Ag3AuZn2O8 (P-1)

This crystal was built from Ag2CdO4 (I41/a; itself a constructed crystal) by replacing 25% of the Ag by Au in an ordered pattern, then replacing Cd by Zn.

Method
VASP relaxed the cell in HSE06, with PBE PAW potentials (O, Zn, Ag, Au), a 520 eV cutoff, Gaussian smearing of 0.02 eV, 25% exact exchange screened at 0.2 1/Å, and energies, forces and stresses corrected to twice the k-points along each axis by r2SCAN's change. That geometry also served for G0W0@HSE06 (VASP).

Computing times, on virtual CPUs of a shared AMD EPYC server
Method | k-points | One run
HSE06 (VASP) | 2×2×2 | 7.3 min on 8 CPUs
r2SCAN (VASP) | 5×5×6 | 4.9 min on 12 CPUs
G0W0@HSE06 (VASP) | 2×2×3 | 49 min on 16 CPUs
evGW0@r2SCAN (VASP) | 2×2×3 | 14 min on 16 CPUs
One run is the wall time to compute the 14-atom cell from scratch, at fixed geometry with those k-points, plus any analysis of its bands, orbitals and charges, which differs between methods. Semilocal runs correct the energies, forces and stresses of HSE06 (VASP) for a coarse k-mesh, and a single run's time leaves them out.

The G0W0@HSE06 k-mesh misses a band edge, which was reached by a step of 0.15 eV along the r2SCAN bands. The HSE06 k-mesh is coarse, which can put its gap about 0.1 eV off.

Structure
The crystal is triclinic (P-1). Its primitive cell in extended XYZ format, in Å:
14
Lattice="-4.004 -5.2768 -0.0956 -3.9693 1.2875 -5.1475 6.4316 0.2065 0.2447" pbc="T T T"
O 1.473 -1.1 -0.768
O 4.179 -2.226 -0.224
O -4.77 -3.465 -4.64
O -3.982 -4.057 -1.839
O -2.497 -2.428 -3.904
O 4.18 0.39 -2.234
O -0.153 -2.008 -2.57
O 1.836 -0.03 -3.568
Au -0.39 -1.766 -0.618
Ag -2.392 -4.405 -0.666
Ag 0.824 -4.301 -0.543
Ag -1.161 -3.658 -3.117
Zn -0.513 -0.108 -3.586
Zn -4.236 -2.137 -2.798

Properties
Property | Method and value
Band gap (eV) | HSE06 gives 2.11, G0W0@HSE06 gives 2.47
Formation energy (eV/atom) | HSE06 gives −0.254
Volume per atom (Å³) | HSE06 gives 11.78

In HSE06 the gap is indirect; the valence edge is mainly O p; the conduction edge is mainly Ag d and O p. The self-consistent evGW0@r2SCAN in the program VASP gives a band gap of 2.11 eV. PBEsol in the program GPAW disagrees on the band gap, giving 0.72 eV. r2SCAN in the program VASP disagrees on the formation energy, giving −0.519 eV/atom.

Stability
At 0 K, the machine-learned potential MACE-MPA-0 finds no imaginary vibration at the zone centre.